Relaxed structures from a DFT study of S on Mo's site in free-standing monolayer 2H-MoS2

They can include metastable forms and reference structures, such as a clean host or a free molecule. Learned potentials proposed many of the starting structures, and made any amorphous part.

A slab (Mo35S73, net moment 2 μB), relaxed in HSE06:
108
Lattice="18.902 0 0 -9.451 16.3696 0 0 0 19" pbc="T T F"
S 3.183 1.837 7.94
S -0.009 1.899 7.934
S -1.57 4.594 7.937
S 1.565 9.999 7.95
S 4.71 9.99 7.95
S -6.259 12.713 7.936
S -0.009 12.725 7.95
S 3.117 12.713 7.946
S 6.245 12.694 7.95
S -7.81 15.412 7.935
S 7.737 15.379 7.929
S -1.568 15.461 7.95
S 1.557 15.454 7.95
S 6.322 1.83 7.951
S 9.463 1.824 7.952
S 12.608 1.818 7.953
S 15.773 1.787 7.975
S 14.185 4.544 7.956
S 1.593 4.573 7.952
S 4.746 4.56 7.951
S 7.892 4.556 7.951
S 11.038 4.552 7.953
S -3.15 7.284 7.952
S 0.004 7.288 7.951
S 3.154 7.28 7.95
S 6.311 7.282 7.953
S 9.461 7.283 7.953
S 12.607 7.279 7.953
S -4.719 10 7.952
S -1.577 10.003 7.951
S 7.878 10.009 7.952
S 11.027 10.013 7.956
S -3.138 12.729 7.951
S 9.432 12.765 7.974
S 4.666 15.431 7.95
S -4.693 15.462 7.951
Mo 3.208 0.005 9.5
Mo 6.32 0.007 9.5
Mo 9.448 0.002 9.5
S 0.632 0.36 9.506
Mo 4.752 2.743 9.5
Mo 7.892 2.738 9.5
Mo 11.036 2.732 9.5
Mo 14.184 2.722 9.501
Mo -1.578 2.812 9.501
Mo 1.608 2.773 9.5
Mo -3.146 5.472 9.502
Mo 0.011 5.477 9.501
Mo 3.166 5.469 9.501
Mo 6.317 5.465 9.5
Mo 9.464 5.464 9.5
Mo 12.611 5.46 9.501
Mo -4.721 8.188 9.502
Mo -1.575 8.19 9.502
Mo 1.576 8.187 9.501
Mo 4.726 8.18 9.5
Mo 7.884 8.191 9.5
Mo 11.033 8.192 9.501
Mo -6.286 10.91 9.502
Mo -3.146 10.911 9.502
Mo -0.007 10.909 9.501
Mo 3.133 10.901 9.501
Mo 6.279 10.889 9.5
Mo 9.448 10.922 9.501
Mo -7.806 13.595 9.501
Mo -4.703 13.641 9.501
Mo -1.572 13.641 9.501
Mo 1.556 13.632 9.501
Mo 4.677 13.613 9.5
Mo 7.789 13.623 9.5
Mo 6.243 16.304 9.5
Mo 3.12 16.363 9.501
S 6.322 1.83 11.049
S 9.462 1.824 11.048
S 12.607 1.818 11.048
S 15.772 1.786 11.027
S 14.185 4.543 11.047
S 1.594 4.572 11.05
S 4.746 4.559 11.049
S 7.892 4.556 11.049
S 11.037 4.551 11.048
S 6.311 7.282 11.048
S 9.46 7.282 11.048
S 12.606 7.278 11.05
S 7.877 10.008 11.049
S 11.027 10.013 11.047
S 9.431 12.765 11.027
S 3.184 1.838 11.059
S -0.007 1.895 11.067
S -1.57 4.593 11.067
S -3.15 7.284 11.052
S 0.004 7.288 11.052
S 3.155 7.28 11.051
S -4.718 10 11.051
S -1.577 10.003 11.052
S 1.566 9.999 11.052
S 4.711 9.99 11.051
S -6.259 12.714 11.067
S -3.138 12.729 11.052
S -0.009 12.726 11.052
S 3.118 12.713 11.055
S 6.246 12.694 11.05
S -7.813 15.416 11.066
S 4.667 15.431 11.051
S 7.738 15.379 11.071
S -4.692 15.463 11.05
S -1.568 15.462 11.051
S 1.557 15.454 11.051

A slab (Mo35S73), relaxed in HSE06:
108
Lattice="18.902 0 0 -9.451 16.3696 0 0 0 19" pbc="T T F"
S 3.175 1.833 7.948
S 9.459 1.822 7.949
S 11.032 4.549 7.949
S -1.582 4.598 7.948
S 1.59 4.584 7.944
S 7.886 4.553 7.949
S -3.154 7.288 7.945
S 0.002 7.29 7.947
S 3.154 7.282 7.947
S 6.308 7.28 7.949
S 9.456 7.278 7.949
S 12.602 7.275 7.949
S -4.716 9.994 7.945
S -1.576 10.003 7.946
S 1.568 10.002 7.945
S 4.711 9.993 7.945
S -6.261 12.7 7.948
S -3.137 12.726 7.947
S -0.005 12.726 7.945
S 3.126 12.717 7.944
S 6.256 12.697 7.949
S 4.673 15.438 7.949
S -4.686 15.454 7.944
S -1.567 15.459 7.947
S 1.559 15.453 7.945
S 6.317 1.827 7.95
S 12.603 1.816 7.951
S 15.761 1.799 7.967
S -0.028 1.914 7.969
S 14.179 4.547 7.953
S 4.741 4.556 7.95
S 7.875 10.005 7.951
S 11.028 10.005 7.953
S 9.438 12.747 7.966
S -7.81 15.389 7.971
S 7.783 15.406 7.981
Mo 6.319 0.002 9.499
Mo 9.449 -0.001 9.497
S 0.668 0.384 9.503
Mo 4.749 2.741 9.5
Mo 7.888 2.734 9.497
Mo 11.031 2.731 9.497
Mo 14.18 2.722 9.499
Mo -1.6 2.795 9.502
Mo 1.595 2.798 9.502
Mo -3.157 5.484 9.499
Mo 0.009 5.482 9.499
Mo 3.162 5.471 9.499
Mo 6.312 5.463 9.497
Mo 9.458 5.46 9.497
Mo 12.604 5.457 9.497
Mo -4.723 8.186 9.497
Mo -1.577 8.191 9.497
Mo 1.575 8.19 9.497
Mo 4.724 8.182 9.497
Mo 7.881 8.186 9.497
Mo 11.029 8.186 9.497
Mo -6.28 10.894 9.499
Mo -3.146 10.908 9.497
Mo -0.005 10.91 9.496
Mo 3.136 10.903 9.497
Mo 6.278 10.889 9.498
Mo 9.448 10.918 9.499
Mo -7.832 13.584 9.502
Mo -4.699 13.636 9.499
Mo -1.57 13.638 9.497
Mo 1.56 13.633 9.497
Mo 4.685 13.618 9.498
Mo 7.812 13.628 9.501
Mo 6.258 16.318 9.501
Mo -6.23 16.351 9.502
Mo 3.119 16.361 9.498
S 6.319 1.827 11.047
S 9.459 1.821 11.045
S 12.601 1.816 11.045
S 15.758 1.799 11.035
S -0.028 1.917 11.037
S 11.031 4.549 11.045
S 14.178 4.548 11.044
S 4.742 4.558 11.047
S 7.887 4.553 11.045
S 0.002 7.292 11.049
S 3.154 7.284 11.048
S 6.307 7.28 11.045
S 9.456 7.278 11.045
S 12.602 7.275 11.045
S -1.575 10.004 11.047
S 1.567 10.002 11.048
S 4.71 9.992 11.049
S 7.874 10.003 11.045
S 11.028 10.003 11.044
S -3.135 12.725 11.049
S -0.005 12.725 11.048
S 6.254 12.695 11.049
S 9.437 12.745 11.035
S -7.807 15.388 11.035
S 4.671 15.437 11.049
S 7.78 15.404 11.023
S -1.565 15.458 11.048
S 1.558 15.452 11.049
S 3.177 1.834 11.055
S -1.583 4.601 11.052
S 1.59 4.587 11.056
S -3.154 7.29 11.05
S -4.715 9.993 11.05
S -6.259 12.698 11.052
S 3.124 12.716 11.05
S -4.683 15.453 11.056

A slab (Mo35S73, charge +2), relaxed in HSE06:
108
Lattice="18.902 0 0 -9.451 16.3696 0 0 0 19" pbc="T T F"
S 3.199 1.846 7.935
S 12.609 1.822 7.949
S -1.571 4.61 7.937
S 7.898 4.559 7.949
S 3.159 7.28 7.948
S 6.316 7.281 7.95
S -1.579 10.001 7.95
S 1.564 9.996 7.949
S 4.711 9.985 7.949
S 7.882 10.007 7.948
S -6.243 12.704 7.936
S -0.012 12.725 7.949
S 3.11 12.707 7.944
S 6.228 12.677 7.94
S 4.643 15.423 7.94
S 7.694 15.354 7.929
S -4.687 15.473 7.95
S -1.565 15.464 7.948
S 1.554 15.455 7.949
S 6.333 1.835 7.951
S 9.466 1.828 7.95
S 15.791 1.789 7.976
S -0.024 1.915 7.961
S 14.18 4.54 7.954
S 1.604 4.571 7.95
S 4.755 4.565 7.95
S 11.038 4.553 7.952
S -3.155 7.282 7.953
S 0.005 7.287 7.951
S 9.463 7.282 7.952
S 12.605 7.277 7.95
S -4.723 9.997 7.953
S 11.021 10.01 7.955
S -3.137 12.73 7.952
S 9.445 12.779 7.977
S -7.803 15.39 7.962
Mo 3.218 0.024 9.503
Mo 6.326 0.012 9.502
Mo 9.449 0.006 9.501
Mo 12.57 -0.001 9.5
S 0.64 0.364 9.511
Mo 4.763 2.748 9.502
Mo 7.899 2.743 9.501
Mo 11.039 2.731 9.501
Mo 14.186 2.716 9.501
Mo -1.568 2.834 9.501
Mo 1.629 2.771 9.503
Mo -3.149 5.465 9.503
Mo 0.015 5.472 9.503
Mo 3.173 5.47 9.501
Mo 6.325 5.467 9.501
Mo 9.466 5.464 9.501
Mo 12.611 5.461 9.502
Mo -1.577 8.188 9.503
Mo 1.58 8.184 9.502
Mo 4.73 8.177 9.501
Mo 7.885 8.192 9.501
Mo 11.035 8.19 9.502
Mo 14.175 8.184 9.503
Mo -6.293 10.91 9.504
Mo -3.148 10.91 9.503
Mo -0.009 10.907 9.502
Mo 3.131 10.898 9.501
Mo 6.284 10.884 9.5
Mo 9.444 10.926 9.501
Mo -7.781 13.592 9.502
Mo -4.704 13.647 9.503
Mo -1.572 13.645 9.502
Mo 1.554 13.631 9.501
Mo 4.669 13.607 9.499
Mo 7.751 13.613 9.499
Mo 6.215 16.275 9.497
S 15.79 1.786 11.023
S -0.022 1.916 11.048
S 9.442 12.78 11.024
S -7.8 15.392 11.048
S 3.202 1.847 11.071
S 6.333 1.835 11.052
S 9.466 1.828 11.052
S 12.609 1.821 11.053
S 14.18 4.538 11.05
S -1.57 4.609 11.069
S 1.606 4.572 11.055
S 4.756 4.565 11.052
S 7.898 4.559 11.054
S 11.038 4.552 11.051
S -3.154 7.282 11.053
S 0.007 7.287 11.053
S 3.16 7.28 11.055
S 6.315 7.281 11.052
S 9.461 7.281 11.051
S 12.604 7.277 11.055
S -4.722 9.997 11.053
S -1.578 10.002 11.056
S 1.565 9.996 11.054
S 4.711 9.986 11.051
S 7.881 10.007 11.053
S 11.019 10.01 11.05
S -6.244 12.706 11.07
S -3.136 12.731 11.053
S -0.011 12.726 11.054
S 3.111 12.708 11.056
S 6.228 12.678 11.058
S 4.645 15.423 11.057
S 7.699 15.356 11.062
S -4.686 15.473 11.056
S -1.564 15.465 11.055
S 1.555 15.455 11.052

A slab (Mo35S73, charge -1, net moment 1 μB), relaxed in r2SCAN+rVV10:
108
Lattice="19.0338 0 0 -9.5169 16.4837 0 0 0 19" pbc="T T F"
S 3.187 1.84 7.942
S 6.356 1.837 7.943
S 9.524 1.833 7.943
S 12.693 1.828 7.944
S -0.023 1.919 7.928
S -1.588 4.623 7.934
S 1.595 4.612 7.94
S 4.769 4.585 7.944
S 7.94 4.584 7.943
S 11.111 4.58 7.943
S 14.283 4.578 7.947
S -3.172 7.337 7.94
S 0.001 7.342 7.94
S 3.174 7.333 7.942
S 6.35 7.33 7.943
S 9.523 7.331 7.943
S 12.693 7.327 7.943
S -4.748 10.067 7.939
S -1.586 10.073 7.94
S 1.578 10.071 7.94
S 4.744 10.065 7.939
S 7.93 10.077 7.944
S 11.107 10.079 7.946
S -6.308 12.796 7.932
S -3.158 12.813 7.939
S -0.005 12.814 7.939
S 3.149 12.806 7.937
S 6.308 12.795 7.942
S -7.869 15.506 7.929
S 4.718 15.548 7.942
S 7.842 15.516 7.944
S -4.724 15.558 7.938
S -1.579 15.565 7.941
S 1.573 15.559 7.939
S 15.871 1.807 7.958
S 9.5 12.838 7.956
Mo 6.361 0.001 9.499
S 0.658 0.379 9.5
Mo 11.109 2.748 9.498
Mo 14.281 2.741 9.499
Mo -1.612 2.815 9.501
Mo 1.592 2.809 9.5
Mo 4.775 2.756 9.499
Mo 7.941 2.751 9.498
Mo -3.17 5.518 9.5
Mo 0.006 5.521 9.5
Mo 3.182 5.508 9.5
Mo 6.353 5.5 9.498
Mo 9.525 5.498 9.498
Mo 12.696 5.496 9.499
Mo -4.753 8.244 9.499
Mo -1.587 8.249 9.499
Mo 1.585 8.248 9.499
Mo 4.756 8.241 9.498
Mo 7.935 8.245 9.498
Mo 11.108 8.246 9.498
Mo -6.323 10.979 9.498
Mo -3.166 10.984 9.499
Mo -0.005 10.986 9.498
Mo 3.157 10.98 9.498
Mo 6.322 10.97 9.498
Mo 9.515 10.995 9.498
Mo -7.887 13.679 9.499
Mo -4.732 13.728 9.499
Mo -1.581 13.732 9.498
Mo 1.571 13.727 9.498
Mo 4.722 13.715 9.498
Mo 7.879 13.727 9.498
Mo 6.312 16.44 9.498
Mo -6.288 16.456 9.499
Mo -0.001 16.482 9.498
Mo 3.146 16.472 9.498
S 15.869 1.806 11.041
S 9.5 12.837 11.04
S 3.188 1.839 11.058
S 6.357 1.837 11.054
S 9.525 1.833 11.053
S 12.693 1.827 11.052
S -0.022 1.917 11.072
S -1.589 4.623 11.067
S 1.596 4.613 11.06
S 4.77 4.586 11.055
S 7.941 4.584 11.053
S 11.111 4.581 11.053
S 14.282 4.578 11.052
S -3.173 7.338 11.059
S 0.001 7.343 11.059
S 3.174 7.334 11.056
S 6.35 7.331 11.053
S 9.523 7.331 11.053
S 12.692 7.327 11.054
S -4.749 10.067 11.058
S -1.586 10.074 11.058
S 1.579 10.072 11.058
S 4.745 10.066 11.057
S 7.93 10.077 11.052
S 11.106 10.079 11.051
S -6.308 12.796 11.065
S -3.158 12.813 11.058
S -0.005 12.814 11.057
S 3.149 12.807 11.058
S 6.308 12.795 11.053
S -7.87 15.506 11.069
S 4.718 15.547 11.054
S 7.842 15.515 11.052
S -4.724 15.558 11.059
S -1.578 15.565 11.055
S 1.573 15.559 11.057

A slab (Mo35S73, charge -1, net moment 1 μB), relaxed in HSE06:
108
Lattice="18.902 0 0 -9.451 16.3696 0 0 0 19" pbc="T T F"
S 3.169 1.83 7.948
S -0.015 1.9 7.94
S -1.575 4.591 7.942
S 1.587 4.581 7.948
S 0.002 7.292 7.95
S 4.712 9.995 7.949
S -6.264 12.71 7.942
S 3.127 12.718 7.948
S -7.816 15.407 7.942
S -4.691 15.453 7.948
S 1.561 15.452 7.95
S 6.315 1.825 7.953
S 9.46 1.821 7.954
S 12.605 1.816 7.955
S 15.761 1.793 7.968
S 11.035 4.55 7.954
S 14.185 4.547 7.957
S 4.738 4.556 7.953
S 7.887 4.553 7.953
S -3.149 7.287 7.95
S 3.153 7.284 7.951
S 6.307 7.281 7.954
S 9.458 7.281 7.954
S 12.607 7.278 7.954
S -4.715 9.998 7.95
S -1.574 10.005 7.951
S 1.568 10.003 7.95
S 7.875 10.007 7.955
S 11.031 10.01 7.957
S -3.136 12.726 7.95
S -0.005 12.726 7.95
S 6.261 12.704 7.952
S 9.433 12.75 7.967
S 4.682 15.439 7.952
S 7.784 15.407 7.959
S -1.567 15.458 7.951
Mo 6.318 0.002 9.5
Mo 9.45 -0.001 9.501
S 0.65 0.373 9.502
Mo 4.744 2.739 9.5
Mo 7.887 2.733 9.5
Mo 11.032 2.731 9.501
Mo 14.182 2.723 9.501
Mo -1.597 2.796 9.5
Mo 1.588 2.789 9.5
Mo -3.147 5.48 9.501
Mo 0.009 5.483 9.501
Mo 3.161 5.471 9.5
Mo 6.311 5.463 9.5
Mo 9.46 5.461 9.501
Mo 12.609 5.459 9.501
Mo -4.719 8.189 9.501
Mo -1.574 8.193 9.501
Mo 1.575 8.192 9.501
Mo 4.724 8.184 9.501
Mo 7.881 8.188 9.501
Mo 11.032 8.189 9.501
Mo -6.279 10.904 9.501
Mo -3.144 10.91 9.501
Mo -0.004 10.911 9.501
Mo 3.136 10.904 9.501
Mo 6.278 10.894 9.501
Mo 9.45 10.919 9.501
Mo -7.831 13.586 9.5
Mo -4.699 13.636 9.501
Mo -1.57 13.638 9.501
Mo 1.56 13.633 9.501
Mo 4.688 13.619 9.501
Mo 7.82 13.627 9.5
Mo 6.262 16.325 9.501
Mo -6.243 16.351 9.5
Mo 3.123 16.359 9.501
S 6.314 1.826 11.048
S 9.459 1.821 11.047
S 12.605 1.816 11.046
S 15.761 1.793 11.034
S 11.035 4.55 11.047
S 14.185 4.547 11.045
S 4.738 4.555 11.048
S 7.887 4.553 11.048
S 3.153 7.283 11.05
S 6.307 7.281 11.047
S 9.458 7.281 11.047
S 12.606 7.278 11.048
S 7.875 10.007 11.046
S 11.031 10.01 11.045
S 6.261 12.704 11.049
S 9.433 12.75 11.034
S 4.682 15.439 11.05
S 7.785 15.407 11.042
S -1.567 15.459 11.05
S 3.169 1.83 11.052
S -0.014 1.898 11.059
S -1.575 4.591 11.06
S 1.587 4.581 11.052
S -3.149 7.287 11.052
S 0.003 7.291 11.052
S -4.715 9.999 11.052
S -1.574 10.005 11.052
S 1.568 10.003 11.052
S 4.712 9.995 11.052
S -6.264 12.71 11.06
S -3.136 12.726 11.052
S -0.005 12.726 11.052
S 3.127 12.718 11.053
S -7.818 15.409 11.057
S -4.692 15.454 11.052
S 1.561 15.452 11.052

A slab (Mo35S73, charge -2), relaxed in r2SCAN+rVV10:
108
Lattice="19.0338 0 0 -9.5169 16.4837 0 0 0 19" pbc="T T F"
S 3.174 1.831 7.946
S 6.349 1.833 7.947
S 9.521 1.83 7.947
S 12.694 1.826 7.948
S -0.029 1.901 7.924
S -1.588 4.618 7.927
S 1.588 4.607 7.944
S 4.762 4.581 7.947
S 7.936 4.581 7.947
S 11.111 4.58 7.947
S 14.285 4.58 7.949
S -3.171 7.337 7.942
S -0.001 7.34 7.942
S 3.171 7.331 7.945
S 6.346 7.329 7.947
S 9.522 7.331 7.947
S 12.694 7.328 7.946
S -4.748 10.069 7.942
S -1.585 10.073 7.942
S 1.578 10.071 7.942
S 4.746 10.069 7.942
S 7.929 10.079 7.947
S 11.109 10.08 7.949
S -6.311 12.799 7.927
S -3.161 12.812 7.942
S -0.005 12.813 7.942
S 3.15 12.807 7.939
S 6.319 12.808 7.948
S -7.885 15.508 7.924
S 7.851 15.521 7.921
S -4.733 15.555 7.944
S -1.582 15.563 7.945
S 1.577 15.558 7.942
S 4.736 15.551 7.948
S 15.867 1.809 7.958
S 9.5 12.836 7.958
S 0.636 0.366 9.505
Mo 7.936 2.748 9.501
Mo 11.107 2.746 9.5
Mo 14.282 2.743 9.5
Mo -1.621 2.821 9.501
Mo 1.577 2.801 9.502
Mo 4.766 2.751 9.502
Mo -3.162 5.518 9.501
Mo -0.001 5.519 9.502
Mo 3.177 5.505 9.502
Mo 6.348 5.497 9.501
Mo 9.523 5.497 9.5
Mo 12.697 5.497 9.5
Mo -4.751 8.245 9.501
Mo 1.582 8.247 9.501
Mo 4.755 8.241 9.501
Mo 7.932 8.244 9.5
Mo 11.109 8.246 9.5
Mo -1.586 8.25 9.501
Mo -6.319 10.986 9.501
Mo -3.165 10.984 9.501
Mo -0.005 10.986 9.501
Mo 3.156 10.981 9.5
Mo 6.322 10.978 9.5
Mo 9.517 10.996 9.5
Mo -7.885 13.669 9.501
Mo -4.737 13.723 9.501
Mo -1.583 13.729 9.501
Mo 1.572 13.726 9.5
Mo 4.724 13.716 9.5
Mo 7.9 13.727 9.5
Mo -6.302 16.447 9.502
Mo -3.16 16.481 9.502
Mo -0.002 16.48 9.501
Mo 3.152 16.469 9.5
Mo 6.322 16.461 9.5
S 15.867 1.808 11.043
S 9.499 12.835 11.043
S 3.174 1.832 11.058
S 6.35 1.833 11.056
S 9.522 1.83 11.055
S 12.694 1.826 11.053
S -0.03 1.9 11.079
S -1.588 4.618 11.076
S 1.588 4.607 11.06
S 4.763 4.581 11.056
S 7.937 4.582 11.055
S 11.111 4.579 11.054
S 14.285 4.58 11.052
S -3.171 7.337 11.06
S -0.001 7.34 11.06
S 3.171 7.332 11.057
S 6.347 7.33 11.055
S 9.522 7.331 11.054
S 12.694 7.328 11.055
S -4.748 10.069 11.059
S -1.585 10.074 11.06
S 1.578 10.072 11.059
S 4.746 10.07 11.058
S 7.929 10.079 11.053
S 11.109 10.08 11.052
S -6.311 12.798 11.075
S -3.16 12.812 11.06
S -0.005 12.814 11.059
S 3.15 12.807 11.061
S 6.319 12.808 11.051
S -7.887 15.507 11.079
S 7.851 15.521 11.079
S -4.732 15.554 11.06
S -1.581 15.563 11.057
S 1.578 15.558 11.058
S 4.736 15.55 11.051

A slab (Mo35S73, charge -2, net moment 2 μB), relaxed in r2SCAN+rVV10:
108
Lattice="19.0338 0 0 -9.5169 16.4837 0 0 0 19" pbc="T T F"
S 3.179 1.835 7.948
S 6.351 1.833 7.947
S 9.523 1.83 7.947
S 12.692 1.827 7.947
S -0.035 1.937 7.92
S -1.588 4.632 7.934
S 1.592 4.629 7.933
S 4.763 4.583 7.947
S 7.938 4.582 7.947
S 11.109 4.58 7.946
S 14.283 4.578 7.949
S -3.173 7.34 7.942
S 3.174 7.34 7.943
S 6.347 7.331 7.947
S 9.521 7.33 7.946
S 12.692 7.327 7.946
S 0.001 7.35 7.941
S -4.746 10.065 7.942
S -1.581 10.075 7.941
S 1.58 10.075 7.941
S 4.745 10.068 7.94
S 7.929 10.078 7.947
S 11.106 10.079 7.949
S -6.299 12.792 7.935
S -3.151 12.809 7.94
S -0.001 12.814 7.941
S 3.15 12.807 7.939
S 6.305 12.796 7.944
S -7.858 15.485 7.921
S -4.711 15.547 7.933
S 4.717 15.545 7.944
S -1.573 15.562 7.943
S 1.575 15.558 7.94
S 15.873 1.807 7.963
S 9.502 12.841 7.963
S 7.852 15.522 7.958
S 0.733 0.423 9.502
Mo 7.936 2.748 9.5
Mo 11.108 2.748 9.5
Mo 14.279 2.741 9.5
Mo -1.612 2.826 9.5
Mo 1.566 2.841 9.5
Mo 4.771 2.753 9.5
Mo -3.169 5.522 9.5
Mo 0.005 5.533 9.5
Mo 3.18 5.517 9.5
Mo 6.349 5.498 9.5
Mo 9.525 5.499 9.5
Mo 12.694 5.496 9.5
Mo -4.754 8.244 9.5
Mo 4.755 8.247 9.5
Mo 7.935 8.245 9.5
Mo 11.107 8.244 9.5
Mo -1.586 8.255 9.5
Mo 1.586 8.254 9.5
Mo -6.319 10.978 9.5
Mo -3.161 10.982 9.5
Mo 0 10.989 9.5
Mo 3.159 10.981 9.5
Mo 6.32 10.973 9.5
Mo 9.514 10.995 9.5
Mo -7.876 13.674 9.5
Mo -4.722 13.721 9.5
Mo -1.576 13.729 9.5
Mo 1.573 13.728 9.5
Mo 4.72 13.714 9.5
Mo 7.872 13.727 9.501
Mo -6.272 16.418 9.5
Mo 6.307 16.435 9.501
Mo -3.148 16.478 9.5
Mo 0.003 16.477 9.5
Mo 3.146 16.47 9.5
S 15.872 1.808 11.037
S 9.502 12.84 11.038
S 7.851 15.522 11.045
S 3.18 1.835 11.052
S 6.351 1.833 11.053
S 9.523 1.83 11.053
S 12.692 1.827 11.053
S -0.035 1.935 11.08
S -1.588 4.632 11.066
S 1.592 4.629 11.068
S 4.764 4.583 11.053
S 7.938 4.582 11.053
S 11.109 4.58 11.054
S 14.283 4.578 11.051
S -3.173 7.34 11.059
S 3.174 7.34 11.058
S 6.347 7.331 11.053
S 9.521 7.33 11.054
S 12.692 7.327 11.055
S 0.001 7.35 11.06
S -4.746 10.065 11.059
S -1.581 10.076 11.059
S 1.58 10.075 11.06
S 4.745 10.068 11.06
S 7.929 10.078 11.053
S 11.107 10.079 11.051
S -6.299 12.792 11.066
S -3.15 12.809 11.06
S -0.001 12.814 11.059
S 3.15 12.807 11.061
S 6.305 12.796 11.057
S -7.859 15.486 11.08
S -4.71 15.547 11.068
S 4.717 15.545 11.057
S -1.573 15.562 11.057
S 1.575 15.558 11.06

A slab (Mo35S73, charge -2), relaxed in HSE06:
108
Lattice="18.902 0 0 -9.451 16.3696 0 0 0 19" pbc="T T F"
S -0.021 1.881 7.934
S -1.575 4.583 7.935
S 0.001 7.289 7.95
S -1.573 10.005 7.95
S -6.27 12.714 7.935
S 3.13 12.72 7.948
S -7.835 15.411 7.935
S 7.797 15.414 7.928
S 3.155 1.821 7.95
S 6.307 1.822 7.953
S 9.457 1.819 7.954
S 12.606 1.815 7.956
S 15.756 1.795 7.966
S 11.035 4.549 7.955
S 14.188 4.549 7.957
S 1.579 4.575 7.95
S 4.731 4.551 7.953
S 7.883 4.551 7.954
S -3.147 7.287 7.95
S 3.151 7.282 7.952
S 6.304 7.28 7.954
S 9.457 7.282 7.955
S 12.608 7.279 7.954
S -4.714 10.001 7.95
S 1.569 10.003 7.95
S 4.714 10.001 7.95
S 7.875 10.009 7.956
S 11.034 10.011 7.957
S -3.139 12.726 7.95
S -0.004 12.727 7.95
S 6.276 12.721 7.956
S 9.432 12.746 7.965
S -4.7 15.45 7.95
S 4.704 15.444 7.957
S -1.569 15.457 7.952
S 1.567 15.452 7.95
Mo 6.313 -0.001 9.5
S 0.626 0.359 9.504
Mo 4.735 2.734 9.5
Mo 7.882 2.73 9.5
Mo 11.03 2.729 9.5
Mo 14.182 2.726 9.5
Mo -1.608 2.795 9.5
Mo 1.573 2.78 9.499
Mo -3.14 5.479 9.5
Mo 0.003 5.479 9.5
Mo 3.156 5.468 9.5
Mo 6.306 5.46 9.5
Mo 9.458 5.46 9.5
Mo 12.61 5.46 9.5
Mo -4.717 8.19 9.5
Mo -1.574 8.193 9.5
Mo 1.573 8.191 9.5
Mo 4.723 8.186 9.5
Mo 7.879 8.188 9.5
Mo 11.034 8.19 9.5
Mo -6.276 10.911 9.5
Mo -3.142 10.91 9.5
Mo -0.003 10.911 9.5
Mo 3.136 10.906 9.5
Mo 6.28 10.902 9.5
Mo 9.452 10.918 9.5
Mo -7.835 13.578 9.5
Mo -4.705 13.633 9.5
Mo -1.571 13.636 9.5
Mo 1.562 13.633 9.5
Mo 4.693 13.622 9.5
Mo 7.847 13.628 9.5
Mo -6.257 16.342 9.499
Mo -0.001 16.367 9.5
Mo 3.131 16.356 9.5
Mo 6.275 16.351 9.5
S 3.155 1.822 11.049
S 6.307 1.822 11.046
S 9.457 1.819 11.046
S 12.606 1.815 11.044
S 15.756 1.795 11.035
S 11.035 4.549 11.045
S 14.188 4.549 11.044
S 1.579 4.574 11.049
S 4.732 4.551 11.046
S 7.883 4.551 11.046
S 3.151 7.282 11.048
S 6.304 7.28 11.046
S 9.457 7.282 11.045
S 12.608 7.279 11.046
S 4.715 10.001 11.05
S 7.875 10.009 11.044
S 11.034 10.011 11.044
S 6.277 12.721 11.043
S 9.432 12.746 11.035
S 4.704 15.445 11.044
S -4.7 15.45 11.05
S -1.569 15.457 11.048
S -0.021 1.879 11.065
S -1.575 4.583 11.065
S -3.147 7.287 11.051
S 0.001 7.289 11.051
S -4.714 10.001 11.051
S -1.573 10.005 11.051
S 1.569 10.003 11.05
S -6.27 12.714 11.065
S -3.139 12.726 11.051
S -0.004 12.727 11.05
S 3.13 12.72 11.053
S -7.837 15.412 11.064
S 7.798 15.414 11.072
S 1.567 15.452 11.05
